Relaxed structures: amorphous SiO2/HfO2 with an oxide layer of 50% Ga and 50% Ra

Each slab has the added oxide between SiO2 below and HfO2 above. Learned potentials melted, quenched and relaxed it. DFT then relaxed only its middle, for up to 12 steps.

A slab (Ga4Hf24O106Ra4Si24), relaxed in r2SCAN:
162
Lattice="10.5 0 0 0 10.5 0 0 0 29" pbc="T T F"
O 0.8 4.905 5.067
O 2.121 7.28 5.051
O 0.813 2.128 5.412
O 10.127 7.461 5.422
O 3.674 9.359 5.356
O 4.831 1.484 5.46
O 3.021 3.514 5.527
Si 0.868 6.426 5.634
O 6.137 9.443 5.691
Si 1.425 3.586 5.815
O 0.05 10.174 5.825
Si 4.831 10.38 5.934
Si 3.241 7.932 6.022
Si 4.372 2.923 6.216
O 5.405 4.219 6.2
O 4.287 6.705 6.207
O 6.742 6.724 6.443
Si 9.913 8.779 6.375
Si 0.687 0.964 6.562
O 8.355 8.876 6.605
Si 6.857 8.357 6.687
Si 5.452 5.758 6.814
O 2.126 0.716 7.304
O 1.055 6.288 7.253
O 1.073 3.748 7.39
O 2.691 8.242 7.54
O 4.603 10.493 7.527
O 10.264 1.556 7.785
O 4.023 2.496 7.759
O 0.096 8.623 7.837
Si 1.317 7.613 8.143
Si 3.498 0.993 8.157
O 6.269 8.581 8.173
O 5.309 5.519 8.42
Si 0.381 2.865 8.545
O 9.645 3.488 9.326
O 7.403 4.656 9.397
O 3.452 0.585 9.728
O 1.562 2.754 9.651
O 1.55 7.345 9.707
Si 6.569 8.524 9.739
Si 6.12 5.518 9.797
O 8.123 8.943 10.001
Si 8.68 4.314 10.301
O 6.384 7.027 10.3
O 5.498 9.479 10.501
O 9.283 5.716 10.763
Si 4.073 10.145 10.908
O 5.398 4.766 11.023
O 7.983 0.716 11.071
Si 1.708 3.101 11.224
Si 2.253 7.497 11.161
O 3.01 8.948 11.297
Si 8.687 9.758 11.271
O 3.329 6.294 11.369
O 8.176 3.358 11.546
O 10.285 10.09 11.495
O 3.217 3.57 11.592
Si 4.051 4.935 11.871
O 1.467 1.675 11.955
O 0.776 4.16 11.963
Ga 10.413 5.752 12.145
O 4.391 0.662 12.168
Si 8.102 1.887 12.178
O 1.084 7.223 12.264
Si 0.326 0.715 12.593
O 8.31 8.935 12.62
O 9.487 1.603 12.992
O 6.802 1.626 13.138
Si 5.483 0.672 13.389
O 4.301 4.94 13.488
O 9.414 5.833 13.668
O 6.219 6.726 13.68
Ga 6.975 8.344 13.71
O 5.679 9.616 13.736
O 1.003 0.143 13.9
Ra 10.374 8.41 14.421
Si 5.493 5.537 14.488
Ra 2.422 2.564 14.643
O 6.633 4.353 14.707
O 4.948 1.339 14.785
Hf 8.735 4.913 15.238
O 7.711 8.625 15.373
O 0.023 3.949 15.554
O 4.768 6.144 15.847
O 8.249 2.872 15.938
Hf 6.215 2.546 16.016
O 4.584 3.575 16.259
O 9.518 6.608 16.304
Ra 4.775 9.285 16.406
O 0.905 1.351 16.648
Ga 9.925 2.533 16.663
Ga 7.925 7.479 16.746
O 7.314 5.698 16.79
O 6.576 0.84 17.208
Ra 1.228 5.64 17.315
Hf 4.693 5.115 17.666
O 6.906 8.556 17.979
O 2.403 9.385 17.968
O 6.322 3.545 18.12
Hf 0.841 0.122 18.235
O 3.04 4.044 18.206
O 9.616 3.952 18.172
O 9.731 9.268 18.155
O 9.445 1.345 18.256
O 3.576 6.817 18.295
Hf 7.899 -0.001 18.464
Hf 7.836 4.974 18.638
O 6.017 5.97 19.12
O 4.286 1.513 19.449
O 8.472 6.69 19.437
O 1.191 1.579 19.539
O 1.021 6.967 19.507
Hf 2.735 8.13 19.542
Hf 5.955 2.455 19.829
Hf 9.914 2.762 19.817
Hf 2.835 2.888 19.779
Hf 6.404 7.782 19.827
Hf 9.918 8.055 19.842
O 7.503 1.208 19.921
O 4.655 8.772 20.126
O 8.068 3.837 20.302
O 0.971 3.947 20.293
O 8.001 9.148 20.267
O 0.998 9.41 20.254
O 4.565 3.939 20.358
O 2.787 2.755 21.917
O 6.285 2.757 21.919
O 9.786 2.752 21.921
O 2.787 8.004 21.933
O 6.285 8.005 21.933
O 9.786 8.001 21.931
O 2.787 0.03 22.12
O 6.289 0.03 22.122
O 9.787 0.024 22.125
O 2.786 5.282 22.117
O 6.292 5.282 22.122
O 9.789 5.28 22.118
Hf 1.037 4.167 22.402
Hf 4.538 4.17 22.402
Hf 8.039 4.167 22.406
Hf 1.038 9.415 22.416
Hf 4.537 9.417 22.416
Hf 8.036 9.415 22.418
Hf 2.788 1.506 23.502
Hf 6.288 1.505 23.503
Hf 9.788 1.501 23.504
Hf 2.788 6.748 23.512
Hf 9.789 6.748 23.512
Hf 6.289 6.75 23.514
O 1.038 0.357 23.934
O 4.538 0.358 23.933
O 8.038 0.356 23.938
O 1.04 2.796 23.873
O 4.534 2.798 23.873
O 8.033 2.794 23.875
O 1.037 5.601 23.933
O 4.537 5.603 23.932
O 8.043 5.601 23.936
O 1.038 8.043 23.888
O 4.536 8.043 23.888
O 8.033 8.042 23.889

A slab (Ga4Hf24O106Ra4Si24), relaxed in r2SCAN:
162
Lattice="10.5 0 0 0 10.5 0 0 0 29" pbc="T T F"
O 8.537 1.519 5.059
O 7.627 9.33 5.096
O 7.318 6.586 5.162
O 8.149 4.062 5.334
O 9.685 7.836 5.292
O 0.241 3.421 5.402
O 1.026 5.926 5.566
Si 9.214 2.897 5.719
O 5.529 4.662 5.706
Si 8.112 7.9 5.726
Si 7.677 0.293 5.79
Si 7.079 5.138 5.896
O 2.837 4.144 5.954
Si 0.442 7.311 6.144
O 6.146 0.677 6.224
Si 1.261 4.443 6.203
O 1.574 8.473 6.41
Si 4.309 4.074 6.632
O 4.557 2.524 6.944
O 8.451 0.153 7.208
O 9.367 2.627 7.316
O 7.882 7.853 7.347
Si 5.653 1.527 7.543
O 7.405 5.312 7.488
O 10.353 6.924 7.595
O 3.285 7.091 7.708
O 0.984 4.418 7.823
Si 2.449 8.462 7.794
Si 8.473 1.536 8.076
O 7.002 2.208 8.146
O 4.376 4.827 8.067
O 3.362 9.729 8.142
Si 7.291 6.694 8.336
O 5.745 7.101 8.484
Si 4.351 6.326 8.643
O 5.111 0.785 8.881
Si 0.06 7.588 9.084
O 1.473 8.367 9.076
O 9.188 0.991 9.428
Si 0.758 4.709 9.403
Si 3.85 10.472 9.461
O 9.557 8.726 9.673
O 7.863 6.464 9.82
O 0.223 6.19 9.888
O 2.635 0.901 9.971
O 2.224 4.584 10.075
O 10.357 3.662 10.221
O 4.013 6.439 10.204
Si 9.477 10.221 10.396
O 4.209 9.416 10.659
Si 3.033 5.51 11.08
O 0.418 10.432 11.152
O 8.163 10.133 11.344
Si 1.803 0.787 11.364
Si 7.58 6.514 11.432
Si 0.086 3.14 11.77
O 6.831 7.903 11.824
O 1.458 2.26 11.86
O 6.634 5.264 11.922
O 3.98 4.561 11.985
O 2.186 6.525 12.055
O 9.004 6.442 12.166
O 9.319 2.367 12.255
Si 4.121 9.643 12.285
O 2.881 0.194 12.446
Si 7.165 9.399 12.372
O 5.676 10.096 12.644
O 0.571 4.392 12.793
Si 5.339 4.868 12.851
Hf 0.157 6.54 13.216
O 3.762 8.549 13.441
Ga 3.303 6.781 13.578
O 5.623 3.548 13.712
O 4.959 6.128 13.791
O 7.879 9.407 13.816
O 0.177 8.341 13.967
Ra 8.333 3.314 14.276
Ga 1.591 4.032 14.437
O 1.972 5.902 14.574
O 9.717 5.858 14.85
Hf 9.473 9.768 15.054
O 0.354 2.998 15.214
O 2.929 2.807 15.254
Ga 4.794 3.034 15.31
O 0.762 0.106 15.541
Ra 5.795 9.291 15.646
O 8.576 0.935 15.773
O 5.852 1.623 15.762
O 6.854 6.438 16.016
O 4.889 4.542 16.321
Hf 1.432 1.767 16.397
Ra 1.647 8.221 16.367
O 9.021 8.355 16.363
Hf 8.82 6.288 16.481
Si 5.438 5.967 16.686
O 4.259 7.147 16.667
O 8.77 4.396 17.145
Hf 7.301 1.596 17.208
O 0.795 3.002 17.869
O 7.131 10.36 18.006
O 2.197 0.703 18.07
O 5.907 2.729 18.204
O 10.224 6.666 18.152
O 10.366 9.73 18.205
O 5.755 6.142 18.307
O 4.774 9.319 18.362
Hf 9.708 3.714 18.771
Hf 4.076 7.469 18.798
Ga 9.421 8.336 18.8
O 8.406 2.207 18.932
O 2.846 5.815 19.128
O 2.289 8.293 19.177
O 7.734 8.032 19.402
Hf 1.223 10.19 19.532
Ra 2.962 3.081 19.589
Hf 6.205 9.749 19.632
O 8.08 4.687 19.821
Hf 1.142 6.492 19.843
Hf 6.742 2.973 19.91
Hf 6.868 6.207 19.986
O 0.318 4.69 20.24
O 5.695 1.104 20.347
O 0.357 1.157 20.414
O 5.533 4.597 20.415
O 5.356 7.869 20.366
O 0.043 8.17 20.389
O 1.49 2.853 22.024
O 6.737 2.858 22.003
O 1.488 6.358 22.027
O 6.736 6.362 22.006
O 1.49 9.86 22.026
O 6.735 9.869 22.002
O 4.208 2.86 22.207
O 9.463 2.855 22.212
O 4.206 6.362 22.204
O 9.463 6.359 22.214
O 4.206 9.861 22.205
O 9.462 9.858 22.209
Hf 0.08 1.107 22.506
Hf 5.325 1.111 22.486
Hf 0.078 4.607 22.509
Hf 5.324 4.612 22.487
Hf 0.079 8.109 22.509
Hf 5.323 8.113 22.485
Hf 2.745 2.857 23.606
Hf 7.986 2.856 23.592
Hf 2.745 6.359 23.607
Hf 7.986 6.36 23.593
Hf 2.745 9.859 23.607
Hf 7.986 9.86 23.591
O 1.449 1.111 23.983
O 3.894 1.108 24.024
O 6.693 1.116 23.963
O 9.135 1.106 24.025
O 1.448 4.609 23.983
O 3.892 4.611 24.021
O 6.692 4.613 23.96
O 9.132 4.606 24.024
O 1.449 8.111 23.983
O 3.893 8.109 24.023
O 6.693 8.118 23.956
O 9.133 8.11 24.026

A slab (Ga4Hf24O106Ra4Si24), relaxed in r2SCAN:
162
Lattice="10.5 0 0 0 10.5 0 0 0 29" pbc="T T F"
O 0.289 7.352 5.096
O 8.168 8.371 5.095
O 5.524 9.154 5.226
O 7.539 0.433 5.255
O 8.546 5.795 5.304
O 2.95 8.216 5.301
O 7.878 3.098 5.63
Si 9.219 7.242 5.629
Si 7.068 9.426 5.696
O 3.415 0.221 5.957
O 9.895 1.526 6.023
O 10.325 4.081 6.001
Si 1.636 7.568 6.023
Si 4.06 9.236 5.956
Si 8.265 1.59 6.132
O 1.94 2.366 6.15
Si 8.732 4.411 6.123
Si 0.412 2.685 6.566
O 2.099 6.208 6.795
Si 2.875 1.327 7.001
O 9.375 7.399 7.247
O 1.203 8.597 7.212
O 7.112 9.356 7.328
O 4.313 8.902 7.507
O 4.19 2.051 7.646
O 7.849 1.303 7.71
O 8.316 4.594 7.667
Si 10.303 8.498 8.01
O 9.588 9.929 7.96
O 1.874 0.763 8.191
O 0.317 2.795 8.195
O 5.764 4.244 8.196
O 3.12 4.274 8.221
Si 2.657 5.803 8.27
Si 8.041 10.284 8.296
Si 4.426 3.384 8.549
O 3.954 6.67 8.726
Si 7.256 4.349 8.85
Si 4.469 8.148 8.892
Si 1.086 1.801 9.21
O 5.98 8.046 9.404
O 1.533 6.01 9.453
O 10.485 8.114 9.549
O 7.366 5.692 9.742
O 7.645 3.086 9.774
O 7.639 9.947 9.856
O 3.581 8.874 10.026
O 10.394 1.236 10.121
O 4.563 3.105 10.136
O 2.109 2.43 10.319
Si 0.559 6.882 10.421
Si 6.791 8.739 10.598
O 9.78 6.013 10.917
O 3.987 0.728 10.968
Si 3.545 2.268 11.078
Si 8.165 6.064 11.081
Si 4.055 9.685 11.333
O 7.67 7.616 11.395
Ga 7.576 2.655 11.475
Si 10.373 1.043 11.724
O 1.278 7.515 11.735
O 5.638 9.301 11.653
O 0.465 10.041 11.854
O 8.764 1.344 12.132
O 7.787 4.86 12.146
O 6.211 2.11 12.442
Si 1.411 8.928 12.548
O 3.012 9.34 12.52
O 3.675 2.714 12.63
O 0.512 2.04 12.826
Si 5.091 2.562 13.519
Ga 9.455 1.919 13.949
Ga 7.387 4.65 13.944
O 5.554 4.047 14.027
O 0.976 8.863 14.086
O 8.819 8.642 14.403
O 8.527 3.329 14.507
Ra 6.223 8.676 14.619
O 4.922 1.512 14.71
O 10.059 0.531 14.909
Si 10.07 9.382 14.976
O 6.942 5.9 15.144
O 4.042 6.912 15.079
Ra 2.231 1.279 15.704
Hf 4.937 5.385 15.653
Ra 1.511 6.617 15.871
O 3.492 4.13 16.096
O 0.162 8.981 16.427
O 7.079 10.482 16.391
Ga 5.465 0.894 16.53
O 4.16 10.037 16.452
Ra 7.683 3.985 17.276
O 5.295 2.502 17.551
O 5.253 5.455 17.719
O 2.115 2.725 18.04
O 9.703 2.708 17.982
O 9.796 5.489 17.964
O 2.243 8.039 18.019
O 2.094 0.055 18.174
O 9.298 0.138 18.18
Hf 3.812 3.934 18.205
O 2.172 5.301 18.175
Hf 7.467 9.637 18.235
O 6.025 8.109 18.303
O 5.608 0.132 18.439
Hf 3.879 9.357 18.415
O 8.856 8.162 18.548
Hf 0.369 9.29 18.463
Hf 0.564 3.973 18.644
Hf 5.589 6.556 19.519
Hf 9.25 1.526 19.639
O 7.452 2.575 19.579
Hf 9.34 6.56 19.602
Hf 2.257 6.718 19.65
Hf 2.191 1.407 19.713
Hf 5.735 1.601 19.735
O 3.962 2.615 19.814
O 0.514 7.808 19.848
O 3.981 7.814 19.837
O 7.448 5.753 19.93
O 3.998 5.259 20.019
O 3.805 0.04 20.137
O 7.502 0.04 20.11
O 0.462 0.073 20.136
O 0.514 2.619 20.145
O 0.5 5.311 20.203
O 2.216 1.238 21.786
O 5.712 1.235 21.785
O 9.215 1.233 21.784
O 2.208 6.487 21.78
O 5.715 6.484 21.782
O 9.217 6.484 21.782
O 2.213 3.96 21.976
O 5.715 3.959 21.976
O 9.215 3.955 21.971
O 2.215 9.212 21.977
O 5.714 9.208 21.974
O 9.215 9.208 21.973
Hf 0.463 5.078 22.264
Hf 3.964 5.076 22.264
Hf 7.466 5.075 22.265
Hf 0.465 10.328 22.267
Hf 3.965 10.329 22.268
Hf 7.465 10.326 22.267
Hf 2.214 2.493 23.369
Hf 5.714 2.491 23.367
Hf 9.215 2.491 23.366
Hf 2.213 7.741 23.365
Hf 5.714 7.741 23.364
Hf 9.215 7.74 23.365
O 0.465 1.2 23.74
O 3.965 1.201 23.741
O 7.464 1.2 23.736
O 0.464 6.449 23.738
O 7.466 6.449 23.734
O 3.96 6.451 23.732
O 0.462 3.642 23.794
O 3.964 3.643 23.794
O 7.466 3.642 23.794
O 0.463 8.892 23.794
O 3.965 8.891 23.794
O 7.463 8.89 23.793

A slab (Ga4Hf24O106Ra4Si24), relaxed in r2SCAN:
162
Lattice="10.5 0 0 0 10.5 0 0 0 29" pbc="T T F"
O 8.62 4.161 5.012
O 5.714 4.137 5.204
O 0.747 5.16 5.17
O 2.702 7.331 5.297
O 5.277 7.773 5.484
O 3.892 2.138 5.632
O 7.341 6.293 5.621
Si 7.195 4.681 5.682
Si 10.064 4.243 5.832
O 3.81 9.864 5.809
O 3.202 4.806 5.92
Si 2.022 5.938 5.887
Si 4.367 3.67 6.055
Si 3.845 8.242 6.052
O 0.061 2.708 6.181
Si 6.628 7.547 6.338
O 7.486 8.92 6.27
O 9.301 0.423 6.45
Si 3.911 0.792 6.59
Si 8.727 9.537 7.101
O 7.202 4.192 7.22
O 9.757 8.275 7.183
Si 9.943 1.676 7.305
O 9.688 4.899 7.283
O 1.394 6.51 7.269
O 2.667 0.768 7.6
O 5.21 1.019 7.586
O 4.679 3.568 7.644
O 3.847 7.892 7.656
O 6.277 7.185 7.905
Si 0.535 7.675 7.99
Si 8.517 4.153 8.14
O 1.433 8.998 8.234
O 8.979 2.593 8.257
O 0.371 0.977 8.436
Si 1.675 0.043 8.638
Si 5.148 2.332 8.573
O 8.257 10.079 8.552
Si 4.896 7.31 8.762
O 6.527 2.575 9.393
O 4.322 5.927 9.428
O 8.308 4.933 9.491
O 0.108 7.087 9.454
O 4.091 2.124 9.798
O 5.013 8.331 10.017
O 2.248 0.162 10.127
Si 8.371 9.906 10.167
O 7.611 8.507 10.457
O 2.203 8.133 10.573
O 1.956 5.641 10.781
Si 3.574 5.562 10.835
Si 1.042 6.986 10.778
O 7.665 0.71 10.86
Si 7.016 2.183 10.897
O 9.819 9.696 10.901
Si 8.37 4.886 11.095
Si 2.342 9.566 11.282
Si 4.128 2.502 11.38
O 3.971 4.131 11.441
O 7.927 3.363 11.505
O 7.333 6.075 11.534
O 9.853 5.161 11.611
Si 4.755 8.167 11.605
Si 7.495 7.657 11.831
O 5.704 2.193 11.919
O 4.072 6.713 11.914
O 3.835 9.464 12.04
O 0.392 7.505 12.189
O 3.181 1.681 12.339
Si 10.135 9.08 12.43
O 6.086 8.177 12.51
O 1.377 9.8 12.536
O 8.692 8.089 12.785
Ga 10.144 5.566 13.366
O 9.664 10.098 13.596
Hf 3.19 0.312 13.937
O 8.471 5.447 14.112
O 1.111 5.121 14.201
Ga 5.883 2.632 14.252
O 5.613 4.391 14.427
O 4.789 1.255 14.647
Ra 3.574 6.069 14.678
O 1.695 0.993 14.982
O 3.373 9.141 15.016
Ga 0.17 10.435 15.053
O 7.352 2.681 15.385
O 0.628 8.738 15.545
Hf 7.411 4.703 15.633
Ra 8.546 8.048 15.681
Ra 0.368 3.217 15.954
O 9.516 0.624 16.289
O 6.289 6.192 16.463
O 9.181 5.418 16.573
Hf 2.273 8.826 16.718
O 2.482 6.915 16.962
Ra 5.948 0.766 17.262
O 3.791 9.655 17.872
O 7.894 9.461 17.968
O 7.42 4.299 18.069
O 0.804 9.656 18.095
O 0.935 4.678 18.245
Hf 9.562 0.373 18.252
O 4.099 5.009 18.317
Hf 6.005 5.883 18.434
O 0.102 2.05 18.505
Hf 9.42 5.566 18.52
Ga 2.38 5.941 18.591
O 8.079 1.518 19.009
O 0.031 7.071 19.028
O 7.866 6.769 19.071
O 5.562 7.66 19.198
O 5.595 2.383 19.287
O 2.631 2.332 19.518
O 2.607 7.529 19.572
Hf 7.458 8.667 19.712
Hf 4.074 9 19.713
Hf 7.414 3.161 19.753
Hf 0.932 3.285 19.768
Hf 4.106 3.554 19.817
Hf 0.84 8.662 19.839
O 9.367 4.276 20.133
O 9.425 9.67 20.166
O 2.385 4.809 20.322
O 5.941 4.759 20.284
O 5.907 9.922 20.254
O 2.386 9.95 20.374
O 0.648 3.452 21.918
O 4.146 3.458 21.916
O 7.655 3.452 21.918
O 0.651 8.701 21.926
O 4.15 8.706 21.924
O 7.659 8.701 21.927
O 0.647 0.729 22.121
O 4.148 0.732 22.115
O 7.651 0.728 22.12
O 0.649 5.98 22.119
O 4.151 5.984 22.111
O 7.651 5.981 22.116
Hf 2.4 4.87 22.399
Hf 5.9 4.871 22.399
Hf 9.4 4.867 22.404
Hf 2.397 10.118 22.408
Hf 5.898 10.119 22.408
Hf 9.4 10.116 22.412
Hf 0.647 2.207 23.506
Hf 4.147 2.207 23.5
Hf 7.649 2.205 23.504
Hf 0.651 7.453 23.51
Hf 4.152 7.454 23.506
Hf 7.653 7.452 23.509
O 2.398 1.062 23.93
O 5.896 1.061 23.928
O 9.397 1.059 23.934
O 2.397 3.502 23.874
O 5.896 3.501 23.87
O 9.398 3.501 23.879
O 2.404 6.307 23.927
O 5.901 6.308 23.927
O 9.399 6.306 23.932
O 2.399 8.75 23.882
O 5.902 8.75 23.879
O 9.403 8.748 23.889

A slab (Ga4Hf24O106Ra4Si24), relaxed in r2SCAN:
162
Lattice="10.5 0 0 0 10.5 0 0 0 29" pbc="T T F"
O 6.755 5.609 5.091
O 3.919 6.022 5.082
O 9.316 6.219 5.099
O 10.026 8.776 5.098
O 8.464 3.611 5.266
O 1.366 6.71 5.264
O 8.96 0.891 5.48
Si 8.218 5.173 5.665
Si 10.4 7.28 5.666
O 2.693 2.35 5.778
O 5.055 3.831 5.832
Si 5.292 5.45 5.765
O 0.951 0.298 5.946
Si 9.948 10.167 5.948
Si 2.692 6.386 6.116
Si 8.991 2.382 6.185
O 4.995 1.237 6.473
Si 1.38 1.749 6.544
Si 4.161 2.634 6.45
O 0.071 2.704 6.457
O 3.12 7.67 7.01
O 5.401 6.365 7.132
O 5.299 9.043 7.084
O 2.547 5.173 7.209
O 8.339 5.241 7.284
O 10.437 7.407 7.296
O 9.418 9.768 7.446
O 8.08 2.36 7.539
Si 5.199 0.071 7.599
Si 4.609 7.704 7.667
O 3.86 3.095 7.972
O 1.715 1.569 8.107
O 6.625 0.3 8.306
Si 9.597 8.398 8.296
Si 3.162 4.442 8.537
O 3.906 0.121 8.577
O 8.208 7.57 8.565
Si 8.342 5.941 8.725
Si 7.327 1.694 8.782
Si 2.356 0.417 9.027
O 1.807 9.409 8.998
O 6.315 2.844 9.331
O 6.942 5.481 9.333
O 4.468 7.785 9.263
O 4.466 4.972 9.362
O 2.031 4.326 9.677
Si 5.916 4.364 9.807
O 10.069 8.633 9.826
O 9.405 5.452 9.867
Ga 2.845 8.244 9.909
O 8.382 1.24 9.955
O 1.835 6.857 10.363
O 1.987 1.043 10.476
Si 1.967 5.372 10.943
Si 8.152 0.692 11.444
O 5.987 4.386 11.409
Si 9.882 8.554 11.407
Si 9.612 5.519 11.486
O 6.572 0.387 11.636
O 3.379 9.121 11.678
O 0.613 5.078 11.783
O 8.83 9.757 11.828
O 9.27 7.093 11.918
Ga 2.636 0.44 11.968
O 3.084 5.186 12.067
O 4.142 1.38 12.199
Ga 4.821 5.362 12.332
O 0.714 8.842 12.264
O 8.568 1.824 12.521
O 8.845 4.478 12.505
Si 5.443 0.676 12.718
O 4.918 7.145 13.039
Si 4.053 8.505 13.044
Si 8.815 3.14 13.438
O 5.132 9.725 13.508
O 1.91 0.61 13.726
O 5.971 1.627 13.92
O 5.128 4.388 13.865
Ga 1.221 9.236 13.946
O 2.898 8.485 14.217
O 10.021 2.669 14.447
Si 5.96 3.179 14.474
O 7.585 3.457 14.496
Ra 7.845 8.66 14.712
O 10.269 9.952 14.852
Hf 0.723 1.248 15.216
Ra 4.401 5.951 15.842
Ra 4.177 0.616 15.916
O 5.37 3.055 15.96
O 1.737 2.516 16.518
O 7.118 6.855 16.577
O 6.816 10.196 16.615
O 1.627 10.378 16.626
O 2.188 6.599 16.846
Ra 7.434 2.847 17.399
O 5.2 1.127 18.339
O 10.474 1.383 18.351
Hf 1.538 2.833 18.444
O 5.76 5.038 18.377
Hf 6.849 6.765 18.439
O 0.071 8.246 18.366
O 5.28 8.215 18.363
Hf 6.486 10.02 18.485
Hf 1.173 10.058 18.464
O 0.684 4.74 18.561
Hf 1.567 6.728 18.555
O 3.328 3.366 19.226
O 2.508 8.677 19.166
O 7.837 0.725 19.278
O 2.413 1.004 19.265
O 7.703 8.541 19.295
O 8.589 6.183 19.362
O 3.203 6.258 19.701
O 8.525 3.283 19.776
Hf 4.248 1.481 19.982
Hf 4.613 4.772 19.957
Hf 4.213 8.117 20.042
Hf 9.472 8.122 20.026
Hf 9.41 1.472 20.078
Hf 9.802 4.736 20.067
O 5.139 10.023 20.44
O 10.437 10.011 20.402
O 0.469 2.975 20.531
O 5.621 6.592 20.547
O 5.491 3.011 20.586
O 0.318 6.593 20.567
O 4.321 1.282 22.177
O 9.571 1.287 22.174
O 4.324 4.782 22.177
O 9.574 4.788 22.176
O 4.326 8.287 22.18
O 9.578 8.28 22.177
O 1.596 1.281 22.37
O 6.845 1.283 22.373
O 1.599 4.782 22.372
O 6.849 4.783 22.371
O 1.604 8.281 22.371
O 6.851 8.28 22.372
Hf 0.482 3.032 22.657
Hf 5.731 3.033 22.66
Hf 0.484 6.533 22.661
Hf 5.735 6.532 22.661
Hf 0.484 10.03 22.657
Hf 5.732 10.031 22.662
Hf 3.067 1.28 23.759
Hf 8.316 1.282 23.758
Hf 3.067 4.78 23.761
Hf 8.319 4.782 23.76
Hf 3.07 8.281 23.762
Hf 8.321 8.281 23.761
O 4.358 3.031 24.129
O 9.609 3.035 24.127
O 4.362 6.529 24.13
O 9.612 6.532 24.132
O 4.362 10.033 24.134
O 9.611 10.034 24.125
O 1.918 3.03 24.187
O 7.168 3.034 24.188
O 1.92 6.532 24.19
O 7.171 6.532 24.19
O 1.919 10.03 24.186
O 7.17 10.031 24.187

A slab (Ga4Hf24O106Ra4Si24), relaxed in r2SCAN:
162
Lattice="10.5 0 0 0 10.5 0 0 0 29" pbc="T T F"
O 10.09 9.16 5.025
O 9.346 1.275 5.109
O 10.116 6.56 5.094
O 9.196 4.045 5.24
O 2.081 8.043 5.334
Si 0.441 7.893 5.606
O 7.469 5.895 5.775
Si 9.2 10.285 5.8
Si 9.087 5.543 5.885
O 4.703 9.292 5.924
O 7.614 9.796 5.897
Si 9.341 2.633 6.029
O 5.853 1.203 6.091
O 4.55 5.86 6.081
Si 3.198 8.731 6.406
Si 6.062 10.117 6.436
Si 6.083 5.442 6.548
O 5.995 3.833 6.552
O 0.166 2.857 6.931
Si 6.465 2.39 7.034
O 8.076 2.392 7.009
O 2.293 9.936 7
O 0.282 7.858 7.247
O 10.027 10.475 7.206
O 1.754 5.787 7.349
Si 3.392 6.002 7.282
O 9.614 5.577 7.462
O 3.493 7.612 7.559
Si 1.002 10.329 7.9
O 6.267 6.156 7.991
Si 0.398 6.431 8.058
O 6.15 9.936 8.052
O 3.85 4.76 8.252
O 1.461 1.271 8.481
Si 0.568 2.601 8.473
O 6.029 2.026 8.551
O 1.477 3.809 9.051
Si 6.434 0.563 9.203
O 0.971 9.421 9.232
O 8.031 0.547 9.49
O 9.804 2.481 9.469
Si 2.994 4.163 9.525
Si 6.628 5.841 9.531
O 0.305 6.586 9.615
O 8.026 5.057 9.971
O 3.58 2.734 10.074
Si 8.787 1.655 10.392
O 5.745 4.697 10.37
O 6.64 7.228 10.37
O 5.622 0.299 10.571
O 2.999 5.4 10.581
Si 1.696 9.417 10.659
O 2.669 8.121 10.769
O 7.566 2.594 10.928
O 2.345 0.348 10.992
Si 7.145 4.121 11.043
Si 2.971 1.837 11.292
Ga 0.069 7.136 11.277
O 7.988 9.153 11.45
Si 2.779 6.664 11.559
O 9.522 1.07 11.706
Si 7.45 7.696 11.687
O 0.42 8.982 11.652
O 1.844 2.847 11.855
O 8.875 6.808 12.002
Si 5.366 0.388 12.179
O 1.365 6.449 12.333
Ga 9.396 9.883 12.311
O 4.154 1.512 12.366
O 7.279 4.532 12.615
O 4.047 6.83 12.553
O 4.684 9.45 12.623
O 10.065 3.89 12.823
O 6.515 7.541 13.028
Ga 8.914 5.234 13.096
O 6.476 0.764 13.25
Si 1.019 3.232 13.183
Si 4.918 7.997 13.298
O 0.79 1.824 14.017
O 9.236 9.492 14.078
O 1.828 4.087 14.321
Ra 8.589 1.857 14.509
O 8.679 6.035 14.686
O 4.62 7.963 14.862
Hf 8.891 7.923 15.233
Ga 1.453 2.73 15.548
Ra 6.067 5.497 15.458
Ra 4.96 0.797 15.554
O 6.608 2.934 16.288
O 7.261 8.067 16.281
O 2.898 2.232 16.492
O 10.401 2.675 16.46
O 10.286 7.805 16.554
Ra 3.053 7.94 17.069
O 5.098 9.681 17.946
O 4.843 4.335 18.073
O 8.47 4.401 18.122
O 8.486 9.708 18.137
O 5.01 1.771 18.167
O 8.368 1.84 18.171
Hf 6.717 8.48 18.202
O 1.226 9.434 18.188
Hf 3.328 2.95 18.303
Hf 6.686 2.981 18.258
Hf 10.025 3.017 18.319
O 1.48 3.974 18.267
O 5.553 6.884 18.383
Hf 10.009 8.352 18.46
O 8.178 7.313 19.075
O 3.02 6.513 19.3
O 0.042 6.575 19.3
O 2.954 1.427 19.519
O 10.422 1.429 19.55
Hf 4.932 0.301 19.658
Hf 8.43 0.477 19.711
Hf 8.579 5.529 19.74
Hf 4.809 5.573 19.658
Hf 1.498 0.062 19.778
Hf 1.523 5.326 19.767
O 6.676 1.541 19.947
O 6.705 4.536 20.078
O 6.661 9.485 20.123
O 3.284 4.124 20.215
O 10.155 4.194 20.211
O 3.27 9.53 20.252
O 10.137 9.451 20.258
O 1.452 0.159 21.856
O 4.964 0.153 21.861
O 8.464 0.158 21.858
O 1.447 5.406 21.854
O 4.963 5.403 21.855
O 8.451 5.409 21.857
O 1.453 2.883 22.047
O 4.955 2.877 22.045
O 8.453 2.882 22.049
O 1.458 8.133 22.043
O 4.96 8.13 22.048
O 8.459 8.131 22.054
Hf 3.204 3.996 22.335
Hf 6.704 4 22.339
Hf 10.202 4.001 22.337
Hf 3.209 9.249 22.34
Hf 6.711 9.249 22.343
Hf 10.209 9.253 22.34
Hf 1.453 1.416 23.439
Hf 4.957 1.415 23.44
Hf 8.456 1.415 23.44
Hf 1.455 6.666 23.434
Hf 4.958 6.663 23.437
Hf 8.457 6.663 23.441
O 3.206 0.124 23.807
O 6.712 0.125 23.811
O 10.209 0.125 23.814
O 3.205 5.373 23.799
O 6.706 5.374 23.813
O 10.202 5.375 23.809
O 3.205 2.565 23.865
O 6.702 2.566 23.869
O 10.203 2.567 23.867
O 3.206 7.813 23.865
O 6.706 7.815 23.87
O 10.211 7.816 23.867
